Relaxed structures: I4/mmm MoSi2(110) on P63/mmc RhTe(10-10)

5 cells of MoSi2(110) on 4 of RhTe(10-10), with [3-31] along [1-210]; the film is strained by +2.3% and +0.9% in the plane and −0.4% along its normal. The learned potential PET-MAD placed the film on the substrate, for up to three pairs of terminations. DFT then relaxed up to 6 Å on each side of the interface, with the rest of the substrate held and the rest of the film rigid, and the same atoms of each slab alone.

The interface (30 Mo, 32 Rh, 60 Si and 32 Te atoms), relaxed in r2SCAN+rVV10:
154
Lattice="-8.0115 0 0 -4.0058 -11.3866 0 0 0 40.32" pbc="T T F"
Te -8.014 -9.966 7.187
Te -4.009 -9.966 7.187
Te -8.014 -4.273 7.187
Te -4.009 -4.273 7.187
Rh -10.019 -11.34 8.427
Rh -6.013 -11.34 8.427
Rh -10.013 -8.593 8.424
Rh -6.007 -8.593 8.424
Rh -6.013 -5.646 8.427
Rh -2.007 -5.646 8.427
Rh -6.007 -2.9 8.424
Rh -2.002 -2.9 8.424
Te -8.015 -7.119 9.383
Te -4.009 -7.119 9.383
Te -8.015 -1.425 9.383
Te -4.009 -1.425 9.383
Te -10.015 -9.964 10.649
Te -6.009 -9.964 10.649
Te -6.009 -4.27 10.649
Te -2.003 -4.27 10.649
Rh -8.011 -8.538 11.734
Rh -4.005 -8.538 11.734
Rh -8.012 -5.696 11.733
Rh -4.006 -5.696 11.733
Rh -8.011 -2.845 11.734
Rh -4.005 -2.845 11.734
Rh -4.006 -0.003 11.733
Rh -0.001 -0.003 11.733
Te -10.014 -7.117 12.91
Te -6.009 -7.117 12.91
Te -6.009 -1.423 12.91
Te -2.003 -1.423 12.91
Te -8.011 -9.963 14.067
Te -4.006 -9.963 14.067
Te -8.011 -4.27 14.067
Te -4.006 -4.27 14.067
Rh -10.004 -8.556 15.141
Rh -6.014 -8.501 15.12
Rh -2.069 -5.719 15.089
Rh -5.953 -5.703 15.165
Rh -5.968 -2.848 15.218
Rh -2.071 -0.043 15.221
Rh -2.006 -2.903 15.337
Rh -9.97 -11.365 15.385
Te -3.97 -7.217 16.186
Te -8.054 -7.022 16.316
Te -7.98 -1.454 16.324
Te -3.99 -1.445 16.41
Te -6.08 -9.826 17.363
Te -5.963 -4.335 17.507
Te -10.007 -10.055 17.768
Te -2.058 -4.131 17.775
Rh -3.928 -5.911 18.308
Rh -8.005 -8.503 18.501
Rh -8.02 -5.582 18.574
Te -1.28 -0.815 19.244
Te -5.923 -7.076 19.511
Te -9.935 -7.002 19.637
Te -5.563 -1.831 19.61
Rh -8.338 -10.886 19.915
Rh -3.942 -3.946 20.026
Rh -5.723 -9.666 20.082
Rh -11.159 -11.004 20.159
Rh -1.348 -3.153 20.195
Si -4.159 -9.699 21.917
Si -4.224 -5.239 21.934
Si -2.886 -2.925 21.926
Mo -9.522 -9.733 22.043
Si -7.017 -9.719 21.958
Mo -9.429 -5.343 21.984
Si -8.002 -3.064 21.998
Si -4.078 -0.694 21.965
Mo -1.463 -0.661 21.965
Mo -5.549 -7.477 22.129
Si -2.899 -7.497 22.1
Si -6.838 -5.262 22.068
Mo -5.479 -2.935 22.127
Si -6.711 -0.738 22.121
Si -8.159 -7.515 22.169
Si -10.16 -10.889 24.247
Mo -7.488 -10.919 24.232
Si -4.828 -10.931 24.167
Si -10.142 -6.346 24.239
Si -8.829 -4.109 24.206
Mo -3.45 -4.102 24.22
Si -2.122 -1.802 24.18
Si -8.868 -8.67 24.282
Si -6.164 -8.656 24.255
Mo -3.515 -8.663 24.284
Mo -7.493 -6.364 24.314
Si -4.821 -6.377 24.266
Si -6.141 -4.091 24.277
Mo -7.501 -1.814 24.256
Si -4.81 -1.825 24.256
Mo -9.491 -9.792 26.506
Si -6.829 -9.809 26.497
Si -4.157 -9.781 26.497
Si -8.151 -7.499 26.515
Mo -5.49 -7.51 26.513
Si -2.833 -7.522 26.5
Mo -9.498 -5.23 26.504
Si -6.829 -5.244 26.521
Si -4.137 -5.215 26.5
Mo -5.48 -2.955 26.499
Si -2.818 -2.968 26.476
Si -8.153 -2.941 26.492
Si -6.837 -0.695 26.495
Si -4.135 -0.663 26.491
Mo -1.488 -0.68 26.493
Si -10.155 -10.905 28.749
Mo -7.492 -10.928 28.747
Si -4.827 -10.945 28.747
Si -8.833 -8.668 28.747
Mo -3.486 -8.651 28.747
Si -6.15 -8.628 28.749
Si -10.155 -6.351 28.749
Mo -7.492 -6.374 28.747
Si -4.827 -6.39 28.747
Si -8.833 -4.113 28.747
Si -6.15 -4.073 28.749
Mo -3.486 -4.096 28.747
Mo -7.492 -1.819 28.747
Si -4.827 -1.836 28.747
Si -2.144 -1.796 28.749
Mo -9.492 -9.789 30.96
Si -6.831 -9.801 31
Si -4.142 -9.773 31.001
Si -8.148 -7.496 31.001
Mo -5.487 -7.512 30.96
Si -2.825 -7.523 31
Mo -9.492 -5.234 30.96
Si -6.831 -5.246 31
Si -4.142 -5.219 31.001
Mo -5.487 -2.957 30.96
Si -2.825 -2.969 31
Si -8.148 -2.941 31.001
Si -6.831 -0.691 31
Si -4.142 -0.664 31.001
Mo -1.481 -0.68 30.96
Mo -7.484 -10.927 33.129
Mo -3.478 -8.65 33.129
Mo -7.484 -6.372 33.129
Mo -3.478 -4.095 33.129
Mo -7.484 -1.818 33.129
Si -10.137 -10.91 33.215
Si -4.833 -10.945 33.214
Si -8.839 -8.668 33.214
Si -6.132 -8.632 33.215
Si -10.137 -6.355 33.215
Si -4.833 -6.391 33.214
Si -8.839 -4.114 33.214
Si -6.132 -4.078 33.215
Si -4.833 -1.836 33.214
Si -2.126 -1.8 33.215

The strained slab of I4/mmm MoSi2(110) alone (30 Mo and 60 Si atoms), relaxed in r2SCAN+rVV10:
90
Lattice="-8.0115 0 0 -4.0058 -11.3866 0 0 0 25.6" pbc="T T F"
Si -6.876 -9.843 7.178
Si -4.086 -9.761 7.178
Si -2.87 -7.566 7.178
Si -8.092 -7.484 7.178
Si -6.876 -5.289 7.178
Si -4.086 -5.207 7.178
Si -2.87 -3.011 7.178
Si -8.092 -2.929 7.178
Si -6.876 -0.734 7.178
Si -4.086 -0.652 7.178
Mo -9.487 -9.803 7.259
Mo -5.481 -7.525 7.259
Mo -9.487 -5.248 7.259
Mo -5.481 -2.97 7.259
Mo -1.475 -0.693 7.259
Si -4.829 -10.96 9.4
Si -10.139 -10.922 9.4
Mo -7.484 -10.941 9.444
Si -8.835 -8.682 9.4
Mo -3.478 -8.664 9.444
Si -6.133 -8.645 9.4
Si -10.139 -6.367 9.4
Mo -7.484 -6.386 9.444
Si -4.829 -6.405 9.4
Si -8.835 -4.128 9.4
Si -6.133 -4.09 9.4
Mo -3.478 -4.109 9.444
Si -4.829 -1.851 9.4
Mo -7.484 -1.832 9.444
Si -2.127 -1.813 9.4
Mo -9.487 -9.802 11.673
Si -6.823 -9.811 11.671
Si -4.139 -9.792 11.671
Si -8.145 -7.515 11.671
Mo -5.481 -7.524 11.673
Si -2.817 -7.534 11.671
Si -6.823 -5.257 11.671
Mo -9.487 -5.247 11.673
Si -4.139 -5.237 11.671
Si -8.145 -2.96 11.671
Mo -5.481 -2.97 11.673
Si -2.817 -2.979 11.671
Si -6.823 -0.702 11.671
Si -4.139 -0.683 11.671
Mo -1.475 -0.692 11.673
Si -4.82 -10.958 13.916
Si -10.148 -10.919 13.918
Mo -7.484 -10.941 13.916
Si -8.825 -8.681 13.916
Mo -3.478 -8.664 13.916
Si -6.142 -8.641 13.918
Si -10.148 -6.364 13.918
Mo -7.484 -6.387 13.916
Si -4.82 -6.404 13.916
Si -8.825 -4.126 13.916
Si -6.142 -4.087 13.918
Mo -3.478 -4.109 13.916
Mo -7.484 -1.832 13.916
Si -4.82 -1.849 13.916
Si -2.136 -1.809 13.918
Mo -9.485 -9.802 16.129
Mo -5.479 -7.525 16.129
Mo -9.485 -5.248 16.129
Mo -5.479 -2.97 16.129
Mo -1.473 -0.693 16.129
Si -6.823 -9.814 16.169
Si -4.134 -9.786 16.171
Si -8.14 -7.509 16.171
Si -2.817 -7.537 16.169
Si -6.823 -5.259 16.169
Si -4.134 -5.232 16.171
Si -8.14 -2.954 16.171
Si -2.817 -2.982 16.169
Si -6.823 -0.705 16.169
Si -4.134 -0.677 16.171
Mo -7.477 -10.94 18.298
Mo -3.471 -8.663 18.298
Mo -7.477 -6.386 18.298
Mo -3.471 -4.108 18.298
Mo -7.477 -1.831 18.298
Si -4.826 -10.959 18.383
Si -10.13 -10.923 18.384
Si -8.831 -8.681 18.383
Si -6.124 -8.646 18.384
Si -10.13 -6.368 18.384
Si -4.826 -6.404 18.383
Si -8.831 -4.127 18.383
Si -6.124 -4.091 18.384
Si -4.826 -1.849 18.383
Si -2.118 -1.814 18.384
